Relaxed structures: Pnma TiB(001) on F-43m BAs(100)

5 cells of TiB(001) on 8 of BAs(100), with [1-10] along [011]; the film is strained by −0.8% and −0.9% in the plane and +0.5% along its normal. The learned potential PET-MAD placed the film on the substrate, for up to three pairs of terminations. DFT then relaxed up to 6 Å on each side of the interface, with the rest of the substrate held and the rest of the film rigid, and the same atoms of each slab alone.

The interface (80 As, 140 B and 60 Ti atoms), relaxed in r2SCAN+rVV10:
280
Lattice="6.7606 0 0 0 13.5212 0 0 0 51.2" pbc="T T F"
As 3.379 2.132 6.865
As 3.378 4.646 6.865
As 3.379 8.892 6.865
As 3.378 11.406 6.865
B 2.387 1.757 8.602
B 4.371 1.76 8.605
B 2.39 5.006 8.608
B 4.367 5.01 8.61
B 2.387 8.517 8.602
B 4.371 8.52 8.605
B 2.39 11.767 8.608
B 4.367 11.771 8.61
As 1.796 0.002 9.486
As 4.967 0.004 9.483
As 1.796 6.762 9.486
As 4.967 6.765 9.483
As 1.741 3.38 9.621
As 5.02 3.385 9.62
As 1.741 10.141 9.621
As 5.02 10.146 9.62
B 0 0.001 10.629
B 0 6.762 10.629
B 0 3.382 10.741
B 0 10.142 10.741
B 3.382 0.001 10.86
B 3.381 3.38 10.923
B 3.382 6.762 10.86
B 3.381 10.141 10.923
As 0.001 1.676 11.925
As 0.001 5.089 11.925
As 0.001 8.436 11.925
As 0.001 11.85 11.925
As 3.381 1.679 12.031
As 3.381 5.083 12.031
As 3.381 8.44 12.031
As 3.381 11.843 12.031
B 1.69 1.69 13.169
B 5.07 1.69 13.169
B 1.69 5.07 13.169
B 5.07 5.07 13.169
B 1.69 8.451 13.169
B 5.07 8.451 13.169
B 1.69 11.831 13.169
B 5.07 11.831 13.169
As 1.69 0 14.364
As 5.07 0 14.364
As 1.69 3.38 14.364
As 5.07 3.38 14.364
As 1.69 6.761 14.364
As 5.07 6.761 14.364
As 1.69 10.141 14.364
As 5.07 10.141 14.364
B 0 0 15.559
B 3.38 0 15.559
B 0 3.38 15.559
B 3.38 3.38 15.559
B 0 6.761 15.559
B 3.38 6.761 15.559
B 0 10.141 15.559
B 3.38 10.141 15.559
As 0 1.69 16.754
As 3.38 1.69 16.754
As 0 5.07 16.754
As 3.38 5.07 16.754
As 0 8.451 16.754
As 3.38 8.451 16.754
As 0 11.831 16.754
As 3.38 11.831 16.754
B 1.69 1.69 17.95
B 5.07 1.69 17.95
B 1.69 5.07 17.95
B 5.07 5.07 17.95
B 1.69 8.451 17.95
B 5.07 8.451 17.95
B 1.69 11.831 17.95
B 5.07 11.831 17.95
As 1.69 0 19.145
As 5.07 0 19.145
As 1.69 3.38 19.145
As 5.07 3.38 19.145
As 1.69 6.761 19.145
As 5.07 6.761 19.145
As 1.69 10.141 19.145
As 5.07 10.141 19.145
B 0 0 20.34
B 3.38 0 20.34
B 0 3.38 20.34
B 3.38 3.38 20.34
B 0 6.761 20.34
B 3.38 6.761 20.34
B 0 10.141 20.34
B 3.38 10.141 20.34
As 0 1.69 21.535
As 3.38 1.69 21.535
As 0 5.07 21.535
As 3.38 5.07 21.535
As 0 8.451 21.535
As 3.38 8.451 21.535
As 0 11.831 21.535
As 3.38 11.831 21.535
B 1.69 1.69 22.73
B 5.07 1.69 22.73
B 1.69 5.07 22.73
B 5.07 5.07 22.73
B 1.69 8.451 22.73
B 5.07 8.451 22.73
B 1.69 11.831 22.73
B 5.07 11.831 22.73
As 1.69 0 23.925
As 5.07 0 23.925
As 1.69 3.38 23.925
As 5.07 3.38 23.925
As 1.69 6.761 23.925
As 5.07 6.761 23.925
As 1.69 10.141 23.925
As 5.07 10.141 23.925
B 0 0 25.12
B 3.38 0 25.12
B 0 3.38 25.12
B 3.38 3.38 25.12
B 0 6.761 25.12
B 3.38 6.761 25.12
B 0 10.141 25.12
B 3.38 10.141 25.12
As 3.383 1.728 26.34
As 6.757 1.727 26.288
As 0.037 5.062 26.282
As 3.413 5.066 26.288
As 3.328 11.815 26.269
As 6.711 11.797 26.304
As 0 8.47 26.351
As 3.374 8.466 26.406
B 5.115 5.059 27.44
B 1.659 11.788 27.449
B 5.117 1.734 27.518
B 1.646 1.755 27.495
B 1.736 5.074 27.453
B 4.965 11.814 27.454
B 1.632 8.475 27.629
B 5.117 8.479 27.612
As 1.574 0.01 28.521
As 5.056 13.508 28.584
As 5.198 3.465 28.739
As 1.768 6.687 28.731
As 5.238 6.68 28.678
As 1.708 3.479 28.765
As 4.939 10.221 28.845
As 1.487 10.23 28.862
B 3.295 0.051 29.544
B 3.542 6.681 29.742
B 6.712 13.069 29.68
B 3.478 3.431 29.89
B 6.545 11.129 29.872
B 0.054 4.105 30.059
B 0.313 5.95 30.069
B 3.027 10.123 30.24
As 3.22 1.627 30.812
As 2.898 12.12 30.881
As 4.07 5.119 31.083
As 5.795 7.961 31.232
B 0.834 6.805 31.74
Ti 4.81 10.293 31.732
Ti 0.424 1.743 31.809
B 6.361 3.786 31.841
Ti 1.601 4.673 31.764
Ti 3.163 7.48 31.774
Ti 6.519 12.475 31.782
B 2.62 9.588 31.931
B 4.926 0.79 32.003
B 4.354 12.64 32.219
Ti 4.428 3.142 32.907
Ti 5.808 5.952 32.885
Ti 0.629 8.853 32.916
Ti 2.967 0.648 33.109
Ti 1.938 11.495 33.144
B 2.131 2.764 33.244
B 3.487 5.476 33.155
B 4.998 8.205 33.209
B 0.867 0.058 33.36
B 6.443 10.863 33.35
B 2.528 4.274 33.996
B 3.958 6.98 33.974
B 1.156 1.593 34.099
Ti 0.235 3.702 34.077
Ti 1.621 6.432 34.062
Ti 3.129 9.17 34.125
B 5.4 9.674 34.053
Ti 5.696 0.946 34.154
B 6.726 12.36 34.189
Ti 4.502 11.779 34.262
Ti 4.381 5.028 35.249
Ti 3.032 2.367 35.331
Ti 5.786 7.748 35.284
B 5.283 2.897 35.41
B 6.644 5.615 35.39
B 1.288 8.324 35.399
Ti 0.408 10.461 35.387
Ti 1.723 13.168 35.402
B 3.954 0.21 35.464
B 2.656 11.025 35.459
B 4.947 1.405 36.335
B 6.288 4.108 36.292
B 0.909 6.805 36.282
B 2.291 9.492 36.34
Ti 1.803 4.667 36.415
Ti 3.184 7.352 36.402
Ti 4.547 10.061 36.447
B 3.626 12.214 36.386
Ti 0.434 1.974 36.454
Ti 5.871 12.782 36.466
Ti 3.168 0.605 37.601
Ti 4.52 3.309 37.601
Ti 5.872 6.014 37.601
Ti 0.464 8.718 37.601
Ti 1.816 11.422 37.601
B 0.909 0.045 37.709
B 2.261 2.749 37.709
B 3.613 5.454 37.709
B 4.966 8.158 37.709
B 6.318 10.862 37.709
B 1.258 1.56 38.617
B 2.611 4.264 38.617
B 3.963 6.968 38.617
B 5.315 9.672 38.617
B 6.667 12.377 38.617
Ti 5.76 0.997 38.724
Ti 0.351 3.701 38.724
Ti 1.703 6.406 38.724
Ti 3.056 9.11 38.724
Ti 4.408 11.814 38.724
Ti 3.041 2.358 39.872
Ti 4.393 5.062 39.872
Ti 5.745 7.767 39.872
Ti 0.336 10.471 39.872
Ti 1.688 13.175 39.872
B 3.96 0.208 39.976
B 5.312 2.913 39.976
B 6.664 5.617 39.976
B 1.256 8.321 39.976
B 2.608 11.025 39.976
B 4.954 1.403 40.878
B 6.306 4.107 40.878
B 0.897 6.811 40.878
B 2.249 9.515 40.878
B 3.601 12.22 40.878
Ti 0.44 1.969 41.015
Ti 1.792 4.673 41.015
Ti 3.144 7.378 41.015
Ti 4.496 10.082 41.015
Ti 5.848 12.786 41.015
Ti 3.151 0.612 42.125
Ti 4.504 3.316 42.125
Ti 5.856 6.021 42.125
Ti 0.447 8.725 42.125
Ti 1.799 11.429 42.125
B 0.881 0.059 42.289
B 2.233 2.763 42.289
B 3.585 5.467 42.289
B 4.937 8.172 42.289
B 6.289 10.876 42.289
B 1.256 1.561 43.138
B 2.608 4.265 43.138
B 3.96 6.969 43.138
B 5.312 9.674 43.138
B 6.665 12.378 43.138
Ti 5.744 1.008 43.406
Ti 0.335 3.712 43.406
Ti 1.687 6.416 43.406
Ti 3.04 9.12 43.406
Ti 4.392 11.825 43.406
B 3.82 0.277 44.274
B 5.172 2.981 44.274
B 6.525 5.686 44.274
B 1.116 8.39 44.274
B 2.468 11.094 44.274
Ti 3.103 2.327 44.399
Ti 4.455 5.032 44.399
Ti 5.807 7.736 44.399
Ti 0.399 10.44 44.399
Ti 1.751 13.144 44.399

The strained slab of Pnma TiB(001) alone (60 B and 60 Ti atoms), relaxed in r2SCAN+rVV10:
120
Lattice="6.7606 0 0 0 13.5212 0 0 0 25.6" pbc="T T F"
Ti 0.395 2.036 6.548
Ti 1.747 4.741 6.548
Ti 3.099 7.445 6.548
Ti 4.451 10.149 6.548
Ti 5.803 12.853 6.548
B 5.088 1.38 6.705
B 6.441 4.084 6.705
B 1.032 6.788 6.705
B 2.384 9.492 6.705
B 3.736 12.197 6.705
Ti 3.143 0.662 7.533
Ti 4.495 3.366 7.533
Ti 5.847 6.07 7.533
Ti 0.439 8.774 7.533
Ti 1.791 11.479 7.533
B 0.871 0.108 7.818
B 2.223 2.812 7.818
B 3.575 5.517 7.818
B 4.927 8.221 7.818
B 6.279 10.925 7.818
B 1.236 1.616 8.662
B 2.588 4.32 8.662
B 3.94 7.024 8.662
B 5.292 9.729 8.662
B 6.645 12.433 8.662
Ti 5.738 1.055 8.832
Ti 0.33 3.759 8.832
Ti 1.682 6.464 8.832
Ti 3.034 9.168 8.832
Ti 4.386 11.872 8.832
Ti 3.045 2.402 9.942
Ti 4.397 5.106 9.942
Ti 5.749 7.811 9.942
Ti 0.341 10.515 9.942
Ti 1.693 13.219 9.942
B 3.937 0.266 10.072
B 5.289 2.97 10.072
B 6.641 5.675 10.072
B 1.232 8.379 10.072
B 2.585 11.083 10.072
B 4.93 1.46 10.989
B 6.282 4.164 10.989
B 0.873 6.868 10.989
B 2.226 9.572 10.989
B 3.578 12.277 10.989
Ti 0.444 2.012 11.068
Ti 1.796 4.717 11.068
Ti 3.148 7.421 11.068
Ti 4.5 10.125 11.068
Ti 5.852 12.829 11.068
Ti 3.135 0.666 12.237
Ti 4.488 3.37 12.237
Ti 5.84 6.075 12.237
Ti 0.431 8.779 12.237
Ti 1.783 11.483 12.237
B 0.877 0.106 12.345
B 2.229 2.81 12.345
B 3.581 5.515 12.345
B 4.933 8.219 12.345
B 6.286 10.923 12.345
B 1.226 1.621 13.253
B 2.578 4.325 13.253
B 3.93 7.029 13.253
B 5.283 9.733 13.253
B 6.635 12.438 13.253
Ti 5.728 1.058 13.36
Ti 0.319 3.762 13.36
Ti 1.671 6.467 13.36
Ti 3.023 9.171 13.36
Ti 4.376 11.875 13.36
Ti 3.008 2.419 14.508
Ti 4.361 5.123 14.508
Ti 5.713 7.828 14.508
Ti 0.304 10.532 14.508
Ti 1.656 13.236 14.508
B 3.928 0.269 14.612
B 5.28 2.974 14.612
B 6.632 5.678 14.612
B 1.224 8.382 14.612
B 2.576 11.086 14.612
B 4.921 1.464 15.514
B 6.273 4.168 15.514
B 0.865 6.872 15.514
B 2.217 9.576 15.514
B 3.569 12.281 15.514
Ti 0.408 2.03 15.651
Ti 1.76 4.734 15.651
Ti 3.112 7.439 15.651
Ti 4.464 10.143 15.651
Ti 5.816 12.847 15.651
Ti 3.119 0.673 16.761
Ti 4.471 3.377 16.761
Ti 5.824 6.082 16.761
Ti 0.415 8.786 16.761
Ti 1.767 11.49 16.761
B 0.848 0.12 16.925
B 2.201 2.824 16.925
B 3.553 5.528 16.925
B 4.905 8.233 16.925
B 6.257 10.937 16.925
B 1.224 1.622 17.774
B 2.576 4.326 17.774
B 3.928 7.03 17.774
B 5.28 9.735 17.774
B 6.632 12.439 17.774
Ti 5.712 1.069 18.042
Ti 0.303 3.773 18.042
Ti 1.655 6.477 18.042
Ti 3.007 9.181 18.042
Ti 4.359 11.886 18.042
B 3.788 0.338 18.91
B 5.14 3.042 18.91
B 6.492 5.747 18.91
B 1.084 8.451 18.91
B 2.436 11.155 18.91
Ti 3.071 2.388 19.035
Ti 4.423 5.093 19.035
Ti 5.775 7.797 19.035
Ti 0.367 10.501 19.035
Ti 1.719 13.205 19.035

The interface (80 As, 140 B and 60 Ti atoms), relaxed in r2SCAN+rVV10:
280
Lattice="6.7606 0 0 0 13.5212 0 0 0 51.2" pbc="T T F"
As 3.379 2.132 6.722
As 3.378 4.646 6.722
As 3.379 8.892 6.722
As 3.378 11.406 6.722
B 2.387 1.757 8.46
B 4.371 1.76 8.463
B 2.39 5.006 8.466
B 4.367 5.01 8.467
B 2.387 8.517 8.46
B 4.371 8.52 8.463
B 2.39 11.767 8.466
B 4.367 11.771 8.467
As 1.796 0.002 9.343
As 4.967 0.004 9.34
As 1.796 6.762 9.343
As 4.967 6.765 9.34
As 1.741 3.38 9.478
As 5.02 3.385 9.477
As 1.741 10.141 9.478
As 5.02 10.146 9.477
B 0 0.001 10.486
B 0 6.762 10.486
B 0 3.382 10.598
B 0 10.142 10.598
B 3.382 0.001 10.717
B 3.382 6.762 10.717
B 3.381 3.38 10.78
B 3.381 10.141 10.78
As 0.001 1.676 11.783
As 0.001 5.089 11.783
As 0.001 8.436 11.783
As 0.001 11.85 11.783
As 3.381 1.679 11.888
As 3.381 5.083 11.888
As 3.381 8.44 11.888
As 3.381 11.843 11.888
B 1.69 1.69 13.026
B 5.07 1.69 13.026
B 1.69 5.07 13.026
B 5.07 5.07 13.026
B 1.69 8.451 13.026
B 5.07 8.451 13.026
B 1.69 11.831 13.026
B 5.07 11.831 13.026
As 1.69 0 14.221
As 5.07 0 14.221
As 1.69 3.38 14.221
As 5.07 3.38 14.221
As 1.69 6.761 14.221
As 5.07 6.761 14.221
As 1.69 10.141 14.221
As 5.07 10.141 14.221
B 0 0 15.416
B 3.38 0 15.416
B 0 3.38 15.416
B 3.38 3.38 15.416
B 0 6.761 15.416
B 3.38 6.761 15.416
B 0 10.141 15.416
B 3.38 10.141 15.416
As 0 1.69 16.612
As 3.38 1.69 16.612
As 0 5.07 16.612
As 3.38 5.07 16.612
As 0 8.451 16.612
As 3.38 8.451 16.612
As 0 11.831 16.612
As 3.38 11.831 16.612
B 1.69 1.69 17.807
B 5.07 1.69 17.807
B 1.69 5.07 17.807
B 5.07 5.07 17.807
B 1.69 8.451 17.807
B 5.07 8.451 17.807
B 1.69 11.831 17.807
B 5.07 11.831 17.807
As 1.69 0 19.002
As 5.07 0 19.002
As 1.69 3.38 19.002
As 5.07 3.38 19.002
As 1.69 6.761 19.002
As 5.07 6.761 19.002
As 1.69 10.141 19.002
As 5.07 10.141 19.002
B 0 0 20.197
B 3.38 0 20.197
B 0 3.38 20.197
B 3.38 3.38 20.197
B 0 6.761 20.197
B 3.38 6.761 20.197
B 0 10.141 20.197
B 3.38 10.141 20.197
As 0 1.69 21.392
As 3.38 1.69 21.392
As 0 5.07 21.392
As 3.38 5.07 21.392
As 0 8.451 21.392
As 3.38 8.451 21.392
As 0 11.831 21.392
As 3.38 11.831 21.392
B 1.69 1.69 22.587
B 5.07 1.69 22.587
B 1.69 5.07 22.587
B 5.07 5.07 22.587
B 1.69 8.451 22.587
B 5.07 8.451 22.587
B 1.69 11.831 22.587
B 5.07 11.831 22.587
As 1.69 0 23.782
As 5.07 0 23.782
As 1.69 3.38 23.782
As 5.07 3.38 23.782
As 1.69 6.761 23.782
As 5.07 6.761 23.782
As 1.69 10.141 23.782
As 5.07 10.141 23.782
B 0 0 24.977
B 3.38 0 24.977
B 0 3.38 24.977
B 3.38 3.38 24.977
B 0 6.761 24.977
B 3.38 6.761 24.977
B 0 10.141 24.977
B 3.38 10.141 24.977
As 0.004 1.697 26.135
As 3.399 1.689 26.137
As 6.734 8.453 26.142
As 0.011 11.822 26.138
As 6.745 5.079 26.168
As 3.368 8.45 26.16
As 3.388 11.825 26.227
As 3.374 5.074 26.263
B 1.709 1.653 27.271
B 5.08 1.729 27.316
B 5.055 8.438 27.347
B 1.657 8.477 27.294
B 1.587 5.083 27.427
B 1.621 11.81 27.395
B 5.166 11.827 27.383
B 5.145 5.081 27.459
As 1.672 0.011 28.542
As 5.229 0.062 28.492
As 1.605 3.268 28.511
As 5.086 6.813 28.646
As 1.51 6.898 28.589
As 1.627 10.089 28.562
As 5.147 10.098 28.569
As 5.157 3.352 28.664
B 3.492 13.462 29.483
B 3.312 3.454 29.601
B 3.283 6.856 29.615
B 3.381 10.167 29.593
B 0.019 0.658 29.832
B 0.089 2.428 29.764
B 0.059 9.474 29.863
B 6.629 7.542 30.069
As 3.443 1.648 30.524
As 2.494 5.225 30.577
As 3.681 11.857 30.718
As 3.271 8.538 30.807
Ti 1.43 0.888 31.838
Ti 5.692 9.053 31.802
Ti 0.155 11.703 31.828
Ti 4.32 6.348 31.887
B 6.565 6.973 31.946
Ti 2.985 3.548 32.135
B 1.099 9.63 32.182
B 2.395 12.317 32.227
B 5.114 4.202 32.325
B 3.815 1.475 32.416
B 6.176 5.415 32.816
Ti 0.293 3.267 33.045
B 0.698 8.117 32.957
B 1.991 10.823 33.024
B 3.366 0.005 33.111
Ti 5.702 0.523 33.058
Ti 1.633 5.952 33.061
B 4.824 2.718 33.154
Ti 2.931 8.69 33.18
Ti 4.311 11.387 33.154
Ti 5.672 7.324 34.172
B 0.697 1.351 34.332
Ti 2.951 1.916 34.342
B 2.059 4.062 34.346
Ti 4.322 4.652 34.35
B 3.411 6.764 34.322
Ti 0.218 10.028 34.253
B 6.096 12.166 34.349
Ti 1.588 12.707 34.256
B 4.74 9.468 34.356
B 6.46 0.158 35.233
B 1.043 2.87 35.242
B 2.397 5.579 35.245
Ti 0.151 5.027 35.347
Ti 1.474 7.706 35.342
B 3.77 8.262 35.266
B 5.104 10.98 35.27
Ti 5.574 2.299 35.388
Ti 2.83 10.418 35.367
Ti 4.196 13.122 35.372
Ti 1.493 0.948 36.533
Ti 2.843 3.666 36.542
Ti 4.206 6.366 36.527
Ti 5.556 9.06 36.527
Ti 0.145 11.769 36.531
B 5.11 4.22 36.647
B 6.459 6.924 36.643
B 1.045 9.625 36.64
B 2.396 12.333 36.648
B 3.753 1.516 36.651
B 3.405 0 37.543
B 4.757 2.704 37.543
B 6.109 5.408 37.543
B 0.701 8.113 37.543
B 2.053 10.817 37.543
Ti 5.662 0.56 37.652
Ti 0.254 3.264 37.652
Ti 1.606 5.969 37.652
Ti 2.958 8.673 37.652
Ti 4.31 11.377 37.652
Ti 2.959 1.911 38.816
Ti 4.312 4.615 38.816
Ti 5.664 7.319 38.816
Ti 0.255 10.024 38.816
Ti 1.607 12.728 38.816
B 0.701 1.351 38.924
B 2.053 4.055 38.924
B 3.405 6.759 38.924
B 4.757 9.463 38.924
B 6.11 12.168 38.924
B 6.458 0.163 39.821
B 1.05 2.867 39.821
B 2.402 5.571 39.821
B 3.754 8.275 39.821
B 5.106 10.98 39.821
Ti 5.55 2.306 39.931
Ti 0.142 5.01 39.931
Ti 1.494 7.715 39.931
Ti 2.846 10.419 39.931
Ti 4.198 13.123 39.931
Ti 1.486 0.957 41.097
Ti 2.838 3.661 41.097
Ti 4.19 6.365 41.097
Ti 5.543 9.07 41.097
Ti 0.134 11.774 41.097
B 3.746 1.519 41.209
B 5.098 4.224 41.209
B 6.45 6.928 41.209
B 1.041 9.632 41.209
B 2.393 12.336 41.209
B 3.394 0.005 42.113
B 4.746 2.709 42.113
B 6.099 5.413 42.113
B 0.69 8.117 42.113
B 2.042 10.822 42.113
Ti 5.644 0.569 42.174
Ti 0.236 3.273 42.174
Ti 1.588 5.977 42.174
Ti 2.94 8.681 42.174
Ti 4.292 11.385 42.174
Ti 2.947 1.918 43.384
Ti 4.299 4.622 43.384
Ti 5.651 7.327 43.384
Ti 0.243 10.031 43.384
Ti 1.595 12.735 43.384
B 0.716 1.343 43.547
B 2.068 4.047 43.547
B 3.42 6.752 43.547
B 4.772 9.456 43.547
B 6.124 12.16 43.547
B 6.386 0.196 44.229
B 0.978 2.901 44.229
B 2.33 5.605 44.229
B 3.682 8.309 44.229
B 5.034 11.013 44.229
Ti 5.665 2.249 44.503
Ti 0.256 4.953 44.503
Ti 1.609 7.658 44.503
Ti 2.961 10.362 44.503
Ti 4.313 13.066 44.503

The strained slab of Pnma TiB(001) alone (60 B and 60 Ti atoms), relaxed in r2SCAN+rVV10:
120
Lattice="6.7606 0 0 0 13.5212 0 0 0 25.6" pbc="T T F"
Ti 1.585 0.908 6.489
Ti 2.938 3.612 6.489
Ti 4.29 6.316 6.489
Ti 5.642 9.02 6.489
Ti 0.233 11.725 6.489
B 3.635 1.573 6.833
B 4.988 4.277 6.833
B 6.34 6.981 6.833
B 0.931 9.686 6.833
B 2.283 12.39 6.833
B 3.375 0.012 7.542
B 4.727 2.716 7.542
B 6.08 5.421 7.542
B 0.671 8.125 7.542
B 2.023 10.829 7.542
Ti 5.632 0.573 7.644
Ti 0.224 3.277 7.644
Ti 1.576 5.981 7.644
Ti 2.928 8.685 7.644
Ti 4.28 11.39 7.644
B 0.685 1.357 8.889
Ti 2.934 1.922 8.889
B 2.037 4.061 8.889
Ti 4.286 4.626 8.889
B 3.389 6.765 8.889
Ti 5.638 7.331 8.889
B 4.741 9.469 8.889
Ti 0.23 10.035 8.889
B 6.093 12.174 8.889
Ti 1.582 12.739 8.889
B 6.44 0.169 9.799
B 1.031 2.873 9.799
B 2.383 5.578 9.799
B 3.736 8.282 9.799
B 5.088 10.986 9.799
Ti 5.538 2.31 9.919
Ti 0.13 5.015 9.919
Ti 1.482 7.719 9.919
Ti 2.834 10.423 9.919
Ti 4.186 13.127 9.919
Ti 1.476 0.961 11.098
Ti 2.828 3.666 11.098
Ti 4.18 6.37 11.098
Ti 5.532 9.074 11.098
Ti 0.124 11.778 11.098
B 3.742 1.519 11.217
B 5.094 4.223 11.217
B 6.446 6.928 11.217
B 1.038 9.632 11.217
B 2.39 12.336 11.217
B 3.392 0.005 12.111
B 4.744 2.709 12.111
B 6.096 5.413 12.111
B 0.688 8.118 12.111
B 2.04 10.822 12.111
Ti 5.649 0.565 12.221
Ti 0.241 3.27 12.221
Ti 1.593 5.974 12.221
Ti 2.945 8.678 12.221
Ti 4.297 11.382 12.221
Ti 2.946 1.916 13.385
Ti 4.299 4.62 13.385
Ti 5.651 7.324 13.385
Ti 0.242 10.029 13.385
Ti 1.594 12.733 13.385
B 0.688 1.356 13.493
B 2.04 4.06 13.493
B 3.392 6.764 13.493
B 4.744 9.469 13.493
B 6.097 12.173 13.493
B 6.445 0.168 14.389
B 1.037 2.872 14.389
B 2.389 5.576 14.389
B 3.741 8.28 14.389
B 5.093 10.985 14.389
Ti 5.537 2.311 14.499
Ti 0.129 5.015 14.499
Ti 1.481 7.72 14.499
Ti 2.833 10.424 14.499
Ti 4.185 13.128 14.499
Ti 1.473 0.962 15.666
Ti 2.825 3.666 15.666
Ti 4.177 6.371 15.666
Ti 5.529 9.075 15.666
Ti 0.121 11.779 15.666
B 3.733 1.524 15.777
B 5.085 4.229 15.777
B 6.437 6.933 15.777
B 1.028 9.637 15.777
B 2.38 12.341 15.777
B 3.381 0.01 16.681
Ti 5.631 0.574 16.742
B 4.733 2.714 16.681
Ti 0.223 3.278 16.742
B 6.086 5.418 16.681
Ti 1.575 5.982 16.742
B 0.677 8.123 16.681
Ti 2.927 8.686 16.742
B 2.029 10.827 16.681
Ti 4.279 11.391 16.742
Ti 2.934 1.923 17.952
Ti 4.286 4.627 17.952
Ti 5.638 7.332 17.952
Ti 0.23 10.036 17.952
Ti 1.582 12.74 17.952
B 0.703 1.348 18.115
B 2.055 4.052 18.115
B 3.407 6.757 18.115
B 4.759 9.461 18.115
B 6.111 12.165 18.115
B 6.373 0.202 18.797
B 0.965 2.906 18.797
B 2.317 5.61 18.797
B 3.669 8.314 18.797
B 5.021 11.018 18.797
Ti 5.652 2.254 19.072
Ti 0.243 4.959 19.072
Ti 1.596 7.663 19.072
Ti 2.948 10.367 19.072
Ti 4.3 13.071 19.072
